Relaxed structures from a DFT study of these cases:
- tetrakis(dimethylamido)hafnium adsorbed on a full inhibitor layer of isopropanol (bound by iPrOH → C3H7O* + ½ H2; 4.0 per nm²) on bare W(110)
- the reaction Hf(NMe2)4 → C8H23HfN4* + H* (by C-H scission; Hf(NMe2)4 = tetrakis(dimethylamido)hafnium) at a full inhibitor layer of isopropanol (bound by iPrOH → C3H7O* + ½ H2; 4.0 per nm²) on bare W(110)
- the reaction Hf(NMe2)4 → Hf(NMe2)3* + NMe2* (Hf(NMe2)4 = tetrakis(dimethylamido)hafnium) at a full inhibitor layer of isopropanol (bound by iPrOH → C3H7O* + ½ H2; 4.0 per nm²) on bare W(110)
- the reaction [C3H7O]* + Hf(NMe2)4 → NMe2* + [C3H7O]Hf(NMe2)3 (Hf(NMe2)4 = tetrakis(dimethylamido)hafnium) at a full inhibitor layer of isopropanol (bound by iPrOH → C3H7O* + ½ H2; 4.0 per nm²) on bare W(110)
- tetrakis(dimethylamido)hafnium adsorbed on a full inhibitor layer of isopropanol (bound by iPrOH → C3H7O* + ½ H2; 4.0 per nm²), less one molecule per cell, on bare W(110)
- the reaction Hf(NMe2)4 → C8H23HfN4* + H* (by C-H scission; Hf(NMe2)4 = tetrakis(dimethylamido)hafnium) at a full inhibitor layer of isopropanol (bound by iPrOH → C3H7O* + ½ H2; 4.0 per nm²), less one molecule per cell, on bare W(110)
- the reaction [C3H7O]* + Hf(NMe2)4 → NMe2* + [C3H7O]Hf(NMe2)3 (Hf(NMe2)4 = tetrakis(dimethylamido)hafnium) at a full inhibitor layer of isopropanol (bound by iPrOH → C3H7O* + ½ H2; 4.0 per nm²), less one molecule per cell, on bare W(110)
- the reaction Hf(NMe2)4 → Hf(NMe2)3* + NMe2* (Hf(NMe2)4 = tetrakis(dimethylamido)hafnium) at a full inhibitor layer of isopropanol (bound by iPrOH → C3H7O* + ½ H2; 4.0 per nm²), less one molecule per cell, on bare W(110)

They can include metastable forms and reference structures, such as a clean host or a free molecule. Learned potentials proposed many of the starting structures, and made any amorphous part.

A slab (C23H59HfN4O5W84), relaxed in r2SCAN+rVV10 with the first 42 atoms held:
176
Lattice="12.9382 0 0 -5.9863 11.47 0 0 0 30" pbc="T T F"
W 3.862 0.273 6
W 11.586 0.819 6
W 6.373 1.365 6
W 1.159 1.912 6
W 8.883 2.458 6
W 3.669 3.004 6
W -1.545 3.55 6
W 6.179 4.096 6
W 0.965 4.643 6
W 8.69 5.189 6
W 3.476 5.735 6
W -1.738 6.281 6
W 5.986 6.827 6
W 0.772 7.374 6
W 8.497 7.92 6
W 3.283 8.466 6
W -1.931 9.012 6
W 5.793 9.558 6
W 0.579 10.104 6
W -4.635 10.651 6
W 3.09 11.197 6
W 0 0 8.235
W 7.724 0.546 8.235
W 2.51 1.092 8.235
W 10.235 1.639 8.235
W 5.021 2.185 8.235
W -0.193 2.731 8.235
W 7.531 3.277 8.235
W 2.317 3.823 8.235
W 10.042 4.37 8.235
W 4.828 4.916 8.235
W -0.386 5.462 8.235
W 7.338 6.008 8.235
W 2.124 6.554 8.235
W -3.09 7.101 8.235
W 4.635 7.647 8.235
W -0.579 8.193 8.235
W 7.145 8.739 8.235
W 1.931 9.285 8.235
W -3.283 9.832 8.235
W 4.441 10.378 8.235
W -0.772 10.924 8.235
W 3.863 0.277 10.484
W 11.586 0.817 10.464
W 6.372 1.376 10.489
W 1.156 1.89 10.476
W 8.888 2.468 10.468
W 3.66 2.997 10.454
W -1.541 3.543 10.487
W 6.175 4.08 10.48
W 0.961 4.647 10.474
W 8.682 5.173 10.464
W 3.475 5.747 10.475
W -1.74 6.263 10.468
W 5.99 6.834 10.46
W 0.764 7.371 10.457
W 8.5 7.921 10.491
W 3.28 8.455 10.48
W -1.941 9.006 10.477
W 5.791 9.547 10.486
W 0.571 10.107 10.454
W -4.636 10.642 10.525
W 3.088 11.196 10.461
W 7.759 0.497 12.598
W 2.551 1.146 12.648
W 10.216 1.565 12.608
W 2.325 3.808 12.601
W 4.804 4.914 12.552
W -0.352 5.544 12.636
W 7.295 5.925 12.612
W -3.141 7.088 12.633
W -0.594 8.194 12.603
W 1.917 9.303 12.593
W 4.484 10.37 12.622
W -0.774 10.915 12.624
W 12.915 0.011 12.696
W 5.037 2.13 12.735
W -0.226 2.738 12.656
W 7.567 3.274 12.721
W 9.99 4.358 12.675
W 2.115 6.514 12.705
W 4.603 7.669 12.742
W 7.073 8.63 12.679
W -3.236 9.869 12.739
O -1.204 4.207 14.053
O -4.059 8.457 14.097
O -4.39 11.433 14.157
O 6.336 2.651 14.368
N 3.257 7.147 14.46
H 2.471 9.14 14.718
H 3.945 5.193 14.897
H 5.904 4.522 15.092
H 1.404 1.609 15.345
C 2.703 8.22 15.29
C 3.669 6.113 15.42
C 1.493 0.527 15.518
C 6.103 3.515 15.501
C -1.328 4.359 15.506
H 8.61 6.163 15.533
H 12.293 0.223 15.561
H 10.2 2.736 15.578
H -2.081 5.147 15.631
H 0.312 5.753 15.645
H 7.132 7.138 15.579
H -2.052 7.316 15.558
C -3.977 8.284 15.552
H -1.962 9.073 15.644
H 3.634 0.441 15.682
H 4.034 2.924 15.65
H 8.206 3.899 15.731
H 8.577 0.94 15.826
H 1.786 7.888 15.794
H 0.769 4.06 15.888
H 6.18 0.149 16.011
H -1.075 2.284 15.98
H 4.518 6.464 16.02
C 8.16 7.068 15.951
C -2.529 8.204 15.984
H 3.426 8.55 16.048
H -4.44 9.181 15.961
H 3.27 10.8 15.988
C 11.109 3.063 16.089
C -0.008 4.805 16.087
H 2.845 5.854 16.101
H 0.729 9.945 16.07
C 0.233 0.023 16.183
C 2.755 0.246 16.299
C 4.911 3.029 16.295
C 7.356 3.594 16.347
H 7.221 10.419 16.361
C 8.89 0.187 16.554
H -3.191 10.686 16.653
C 0.519 10.822 16.686
H 5.127 2.061 16.752
H 7.579 2.626 16.799
H 5.71 8.601 16.894
H 8.134 6.982 17.04
H 0.104 0.522 17.147
H 9.72 0.593 17.139
H 4.68 3.742 17.091
H 7.219 4.328 17.145
H -2.475 8.145 17.074
H 2.794 0.904 17.17
H 10.886 3.194 17.151
H -0.113 4.928 17.167
H -0.298 10.578 17.37
C 1.754 11.25 17.462
H 5.18 9.987 17.848
H 5.456 6.307 17.911
C 5.585 8.972 17.925
H 1.341 7.175 17.987
H 7.468 0.642 18.092
O 2.175 10.215 18.322
H 6.592 9.051 18.368
N 4.717 8.124 18.713
H 1.368 5.661 18.898
C 5.259 6.795 18.879
C 1.102 6.729 18.96
H 0.009 6.789 19.086
H 4.564 6.165 19.437
H 6.217 6.814 19.423
Hf 3.024 8.944 19.497
N 1.814 7.398 20.028
N 3.577 9.834 21.233
H 1.758 10.893 21.247
C 1.494 6.844 21.323
H 1.769 5.78 21.388
H 0.417 6.911 21.54
H 5.47 8.98 21.501
C 2.669 10.785 21.844
H 9.11 0.313 21.938
C 4.803 9.696 21.986
H 2.032 7.379 22.107
H 5.338 10.654 22.073
H 2.366 10.467 22.853
H 4.611 9.34 23.009

A slab (C23H59HfN4O5W84), relaxed in r2SCAN+rVV10 with the first 42 atoms held:
176
Lattice="12.9382 0 0 -5.9863 11.47 0 0 0 30" pbc="T T F"
W 3.862 0.273 6
W 11.586 0.819 6
W 6.373 1.365 6
W 1.159 1.912 6
W 8.883 2.458 6
W 3.669 3.004 6
W -1.545 3.55 6
W 6.179 4.096 6
W 0.965 4.643 6
W 8.69 5.189 6
W 3.476 5.735 6
W -1.738 6.281 6
W 5.986 6.827 6
W 0.772 7.374 6
W 8.497 7.92 6
W 3.283 8.466 6
W -1.931 9.012 6
W 5.793 9.558 6
W 0.579 10.104 6
W -4.635 10.651 6
W 3.09 11.197 6
W 0 0 8.235
W 7.724 0.546 8.235
W 2.51 1.092 8.235
W 10.235 1.639 8.235
W 5.021 2.185 8.235
W -0.193 2.731 8.235
W 7.531 3.277 8.235
W 2.317 3.823 8.235
W 10.042 4.37 8.235
W 4.828 4.916 8.235
W -0.386 5.462 8.235
W 7.338 6.008 8.235
W 2.124 6.554 8.235
W -3.09 7.101 8.235
W 4.635 7.647 8.235
W -0.579 8.193 8.235
W 7.145 8.739 8.235
W 1.931 9.285 8.235
W -3.283 9.832 8.235
W 4.441 10.378 8.235
W -0.772 10.924 8.235
W 3.091 11.185 10.449
W 3.863 0.281 10.471
W 11.579 0.82 10.467
W 6.37 1.362 10.485
W 1.15 1.89 10.487
W 8.876 2.461 10.478
W 3.653 2.989 10.458
W -1.542 3.546 10.488
W 6.171 4.083 10.478
W 0.966 4.648 10.472
W 8.686 5.185 10.457
W 3.479 5.744 10.478
W -1.739 6.264 10.474
W 5.985 6.833 10.47
W 0.769 7.374 10.461
W 8.493 7.913 10.477
W 3.281 8.454 10.486
W -1.941 9.008 10.479
W 5.789 9.547 10.478
W 0.584 10.111 10.47
W -4.645 10.652 10.505
W 10.218 1.569 12.609
W -0.251 2.761 12.648
W 2.33 3.801 12.598
W 4.83 4.876 12.584
W -0.338 5.544 12.638
W 7.297 5.933 12.616
W -3.136 7.075 12.648
W -0.569 8.168 12.618
W 1.914 9.333 12.611
W -3.234 9.838 12.618
W 4.453 10.388 12.619
W -0.821 10.849 12.622
W 12.916 0.009 12.712
W 7.716 0.526 12.668
W 2.52 1.123 12.712
W 4.99 2.115 12.681
W 7.589 3.309 12.656
W 9.998 4.364 12.685
W 2.146 6.494 12.707
W 4.617 7.685 12.738
W 7.097 8.674 12.668
O -4.093 8.527 14.05
O 6.754 1.954 14.069
O -1.208 4.283 14.088
O 1.321 0.318 14.342
N 3.325 7.115 14.457
H 2.33 9.012 14.769
H 4.322 5.264 14.86
H 0.521 2.006 15.164
C 2.749 8.152 15.325
C 3.811 6.082 15.386
C 1.013 1.087 15.525
C 6.886 1.933 15.527
C -1.297 4.553 15.524
C -4.159 8.567 15.513
H 2.943 2.045 15.599
H -1.831 5.511 15.585
H 7.358 6.944 15.603
H -2.517 9.959 15.638
H 0.757 11.252 15.632
H 7.968 1.921 15.703
H 9.815 3.443 15.725
H 6.735 4.082 15.687
H 0.582 5.59 15.666
H 9.053 6.441 15.72
H 8.017 9.321 15.725
H 5.194 0.633 15.786
H -2.05 8.265 15.824
H 6.142 11.444 15.831
H 5.199 3.215 15.875
H 0.712 3.848 15.917
H 2.98 5.627 15.94
H 1.936 7.739 15.939
H 11.273 2.483 16.009
C 8.336 7.212 16.017
H 3.51 8.58 15.986
C 6.255 0.666 16.053
C 6.268 3.185 16.104
C 0.087 4.722 16.109
H 4.521 6.513 16.106
C -2.823 9 16.065
C 10.816 3.463 16.167
C 2.288 1.459 16.251
C 0.053 0.321 16.406
H 2.822 0.559 16.566
H 5.696 8.829 16.598
H -5.439 10.931 16.86
H 3.914 10.536 17.011
H 6.344 0.634 17.141
H 2.054 2.05 17.141
H 8.266 7.228 17.108
H -0.302 0.964 17.216
H 6.394 3.184 17.189
H 10.726 3.646 17.241
H 0.01 4.872 17.188
H -2.893 9.097 17.15
H 0.005 9.381 17.369
H 3.784 4.113 17.671
H -0.894 7.014 17.664
C 5.7 8.632 17.684
H 5.965 7.581 17.824
H 6.504 9.246 18.121
C 4.012 10.291 18.081
H 2.243 4.785 18.22
N 4.421 8.917 18.292
C -0.115 9.53 18.445
C 3.258 4.535 18.54
H 4.736 10.998 18.512
H -1.102 9.959 18.628
H 3.042 10.484 18.552
H 5.924 5.102 18.671
C -0.966 7.176 18.741
H 0.636 10.248 18.779
O 1.358 7.71 18.94
H -1.98 7.511 18.973
N 3.928 5.705 19.059
C 0.059 8.209 19.176
H 3.19 3.736 19.295
H -0.79 6.227 19.25
Hf 3.252 7.608 19.314
C 5.274 5.409 19.505
H 5.731 6.29 19.971
H 5.29 4.601 20.253
H -0.05 8.384 20.257
H 4.928 9.701 21.069
N 3.574 8.12 21.257
H 2.228 6.591 21.792
C 4.421 9.129 21.848
C 2.874 7.344 22.261
H 5.191 8.685 22.498
H 3.846 9.833 22.469
H 3.569 6.808 22.926
H 2.233 7.974 22.895

A slab (C15H35O5W84), relaxed in r2SCAN+rVV10 with the first 42 atoms held:
139
Lattice="12.9382 0 0 -5.9863 11.47 0 0 0 25" pbc="T T F"
W 3.862 0.273 6
W 11.586 0.819 6
W 6.373 1.365 6
W 1.159 1.912 6
W 8.883 2.458 6
W 3.669 3.004 6
W -1.545 3.55 6
W 6.179 4.096 6
W 0.965 4.643 6
W 8.69 5.189 6
W 3.476 5.735 6
W -1.738 6.281 6
W 5.986 6.827 6
W 0.772 7.374 6
W 8.497 7.92 6
W 3.283 8.466 6
W -1.931 9.012 6
W 5.793 9.558 6
W 0.579 10.104 6
W -4.635 10.651 6
W 3.09 11.197 6
W 0 0 8.235
W 7.724 0.546 8.235
W 2.51 1.092 8.235
W 10.235 1.639 8.235
W 5.021 2.185 8.235
W -0.193 2.731 8.235
W 7.531 3.277 8.235
W 2.317 3.823 8.235
W 10.042 4.37 8.235
W 4.828 4.916 8.235
W -0.386 5.462 8.235
W 7.338 6.008 8.235
W 2.124 6.554 8.235
W -3.09 7.101 8.235
W 4.635 7.647 8.235
W -0.579 8.193 8.235
W 7.145 8.739 8.235
W 1.931 9.285 8.235
W -3.283 9.832 8.235
W 4.441 10.378 8.235
W -0.772 10.924 8.235
W 3.861 0.284 10.473
W 11.575 0.816 10.466
W 6.368 1.362 10.487
W 1.149 1.891 10.483
W 8.874 2.454 10.483
W 3.651 2.994 10.47
W -1.547 3.545 10.487
W 6.17 4.082 10.48
W 0.962 4.638 10.471
W 8.68 5.181 10.457
W 3.476 5.734 10.471
W -1.74 6.264 10.477
W 5.982 6.828 10.471
W 0.776 7.379 10.458
W 8.496 7.912 10.481
W 3.286 8.463 10.472
W -1.937 9.01 10.478
W 5.795 9.556 10.473
W 0.586 10.109 10.47
W -4.642 10.652 10.504
W 3.091 11.182 10.459
W 10.214 1.556 12.612
W 2.317 3.81 12.614
W 4.813 4.915 12.622
W -0.351 5.534 12.627
W 7.298 5.924 12.624
W 2.122 6.533 12.624
W 4.654 7.65 12.644
W -0.557 8.178 12.616
W 1.933 9.287 12.637
W -3.221 9.843 12.627
W 4.459 10.367 12.627
W -0.807 10.85 12.621
W 12.913 0.006 12.704
W 7.718 0.505 12.675
W 2.516 1.128 12.707
W 4.983 2.131 12.677
W -0.248 2.756 12.65
W 7.573 3.303 12.66
W 9.987 4.361 12.68
W -3.139 7.076 12.65
W 7.123 8.674 12.667
O -1.217 4.241 14.021
O 6.731 1.94 14.054
O -4.057 8.543 14.052
O 1.32 0.258 14.302
H 0.553 1.921 15.211
C 0.99 0.966 15.539
C 6.798 1.892 15.534
C -1.274 4.446 15.508
C -4.046 8.6 15.534
H -1.851 5.373 15.605
H 0.562 5.566 15.643
H -2.052 9.426 15.645
H 0.69 11.202 15.586
H 5.11 0.567 15.673
H 2.948 1.838 15.716
H 6.631 4.034 15.724
H 7.027 7.524 15.654
H -2.113 7.66 15.743
H -4.509 9.563 15.75
H 6.056 11.392 15.706
H 7.871 1.885 15.752
H 11.342 2.342 15.816
H 5.088 3.17 15.815
H 9.859 3.31 15.771
H 0.773 3.817 15.782
H 8.476 6.502 15.771
C 6.156 0.603 15.994
C 0.116 4.651 16.042
C -2.624 8.582 16.037
C 6.144 3.129 16.095
C 10.9 3.298 16.109
C 8.043 7.468 16.054
C -0.045 0.201 16.334
C 2.256 1.239 16.315
H 2.749 0.301 16.589
H -5.616 10.768 16.784
H 6.186 0.544 17.083
H -0.407 0.835 17.146
H 0.035 4.712 17.136
H 7.996 7.514 17.144
H -2.629 8.631 17.128
H 2.016 1.788 17.228
H 6.214 3.114 17.184
H 10.945 3.404 17.2
H -3.019 5.909 17.851
H -0.685 6.925 18.065
O -1.076 4.375 18.878
C 9.905 5.759 18.935
C -0.717 6.736 19.143
H 9.274 4.895 19.153
C -1.595 5.499 19.423
H 9.467 6.644 19.406
H 0.301 6.553 19.487
H -1.105 7.627 19.644
H -1.651 5.399 20.534

A slab (C23H59HfN4O5W84), relaxed in r2SCAN+rVV10 with the first 42 atoms held:
176
Lattice="12.9382 0 0 -5.9863 11.47 0 0 0 30" pbc="T T F"
W 3.862 0.273 6
W 11.586 0.819 6
W 6.373 1.365 6
W 1.159 1.912 6
W 8.883 2.458 6
W 3.669 3.004 6
W -1.545 3.55 6
W 6.179 4.096 6
W 0.965 4.643 6
W 8.69 5.189 6
W 3.476 5.735 6
W -1.738 6.281 6
W 5.986 6.827 6
W 0.772 7.374 6
W 8.497 7.92 6
W 3.283 8.466 6
W -1.931 9.012 6
W 5.793 9.558 6
W 0.579 10.104 6
W -4.635 10.651 6
W 3.09 11.197 6
W 0 0 8.235
W 7.724 0.546 8.235
W 2.51 1.092 8.235
W 10.235 1.639 8.235
W 5.021 2.185 8.235
W -0.193 2.731 8.235
W 7.531 3.277 8.235
W 2.317 3.823 8.235
W 10.042 4.37 8.235
W 4.828 4.916 8.235
W -0.386 5.462 8.235
W 7.338 6.008 8.235
W 2.124 6.554 8.235
W -3.09 7.101 8.235
W 4.635 7.647 8.235
W -0.579 8.193 8.235
W 7.145 8.739 8.235
W 1.931 9.285 8.235
W -3.283 9.832 8.235
W 4.441 10.378 8.235
W -0.772 10.924 8.235
W 3.095 11.19 10.448
W 3.861 0.277 10.456
W 11.576 0.819 10.459
W 6.374 1.376 10.486
W 1.149 1.892 10.479
W 8.87 2.439 10.484
W 3.662 3.005 10.483
W -1.548 3.547 10.484
W 6.172 4.093 10.485
W 0.963 4.637 10.476
W 8.685 5.178 10.459
W 3.472 5.745 10.465
W -1.736 6.264 10.479
W 5.976 6.829 10.473
W 0.773 7.384 10.454
W 8.502 7.914 10.481
W 3.286 8.464 10.475
W -1.93 9.012 10.474
W 5.798 9.557 10.475
W 0.601 10.133 10.482
W -4.641 10.649 10.502
W 10.184 1.552 12.607
W 4.943 2.123 12.621
W 2.283 3.817 12.61
W -0.351 5.547 12.637
W 7.346 5.998 12.608
W 2.132 6.53 12.629
W 4.672 7.625 12.646
W -0.549 8.185 12.611
W 1.954 9.24 12.613
W -3.204 9.859 12.625
W 4.483 10.358 12.607
W -0.79 10.923 12.617
W 12.911 0.024 12.697
W 2.497 1.132 12.686
W -0.267 2.75 12.657
W 7.559 3.298 12.663
W 9.977 4.359 12.676
W 4.83 4.937 12.681
W -3.117 7.093 12.656
W 7.138 8.681 12.679
W 7.745 0.507 12.881
O 5.769 3.435 14.057
O -1.211 4.256 14.068
O -4.019 8.574 14.076
O 1.362 0.195 14.296
N 7.531 0.263 14.847
H 5.429 0.007 14.901
H 9.549 0.599 15.336
H 0.902 1.883 15.343
H 3.559 3.279 15.52
C 5.72 3.318 15.518
C -1.295 4.48 15.513
C -3.957 8.652 15.537
H -2.001 9.559 15.524
C 0.35 11.227 15.491
H 11.996 0.228 15.62
C 1.13 0.831 15.575
H 9.938 3.18 15.647
H -1.889 5.398 15.608
H 0.399 10.139 15.621
H 5.851 2.251 15.722
H 7.82 3.781 15.682
H 0.535 5.616 15.694
H 7.195 7.471 15.73
H -1.978 7.806 15.731
C 8.594 0.418 15.832
H 3.253 1.096 15.814
H 0.75 3.87 15.819
H 4.27 4.873 15.797
H 8.703 6.542 15.838
H -4.464 9.587 15.77
H 6.736 5.169 15.874
H 3.891 9.109 15.871
H 11.478 2.396 16.013
C 4.379 3.805 16.013
H 2.097 7.423 15.998
C -2.519 8.721 15.995
C 10.907 3.318 16.133
C 6.865 4.109 16.102
C 0.087 4.698 16.083
C 8.219 7.485 16.114
H 4.556 7.51 16.168
C -0.064 0.206 16.271
C 2.395 0.763 16.404
H 6.198 0.205 16.486
H 8.376 1.27 16.492
H 7.073 10.637 16.549
H 2.69 10.988 16.454
C 3.943 8.304 16.607
H -3.396 11.215 16.744
C 2.56 7.774 16.934
H 4.308 3.648 17.092
H -2.486 8.847 17.08
H -0.287 0.764 17.185
H 10.748 3.501 17.199
H 6.889 3.982 17.188
H 0.025 4.759 17.172
H 8.187 7.562 17.204
H 2.304 1.406 17.283
O 1.733 8.812 17.444
H 3.175 5.783 17.53
H 4.437 8.671 17.512
C 2.621 6.63 17.936
H -0.743 6.8 17.927
H 4.787 0.993 18.009
H 1.616 6.285 18.193
H 7.095 1.734 18.437
H -2.337 7.084 18.635
H -1.741 10.916 18.67
C 4.899 0.302 18.862
C -1.263 7.007 18.863
H 3.115 6.963 18.854
N 0.284 11.35 19.037
Hf 0.864 9.376 19.082
C 7.134 1.014 19.272
H 8.176 0.703 19.385
H 3.587 10.225 19.439
H -1.136 6.14 19.53
N -0.756 8.221 19.458
H 4.513 0.829 19.75
H 6.851 1.563 20.184
H -2.562 8.854 20.374
H 4.306 8.948 20.422
C 3.515 9.714 20.407
C -1.514 8.632 20.625
N 2.202 9.133 20.591
H -1.089 9.544 21.065
H 3.755 10.453 21.187
H -1.516 7.861 21.409
C 2.108 8.383 21.821
H 2.841 7.563 21.852
H 1.114 7.944 21.928
H 2.294 9.017 22.701

A molecule (C9H25HfN3O), relaxed in r2SCAN+rVV10:
39
C9H25HfN3O
C -0.492 0.92 -3.475
C -0.146 -0.45 -2.912
C -1.317 -1.416 -3.005
O 0.261 -0.326 -1.576
H -1.336 1.345 -2.926
H 0.358 1.597 -3.376
H -0.763 0.854 -4.531
H 0.698 -0.864 -3.484
H -1.048 -2.382 -2.576
H -2.17 -1.019 -2.448
H -1.622 -1.568 -4.042
Hf 0.275 -0.014 0.335
C -1.946 1.933 0.273
N -0.618 1.741 0.82
C -0.151 2.9 1.544
H -1.989 2.778 -0.43
H -2.277 1.04 -0.271
H -2.689 2.122 1.063
H 0.854 2.724 1.932
H -0.807 3.134 2.396
H -0.12 3.796 0.906
C -0.407 -2.842 0.961
N -0.732 -1.475 1.319
C -1.805 -1.404 2.284
H 0.395 -2.869 0.215
H -1.271 -3.372 0.534
H -0.062 -3.42 1.831
H -2.034 -0.363 2.52
H -2.723 -1.881 1.91
H -1.538 -1.912 3.223
C 3.15 0.795 0.268
N 2.179 0.04 1.035
C 2.786 -0.65 2.151
H 3.949 0.153 -0.132
H 2.672 1.29 -0.585
H 3.628 1.577 0.875
H 2.035 -1.223 2.698
H 3.573 -1.346 1.821
H 3.254 0.054 2.854
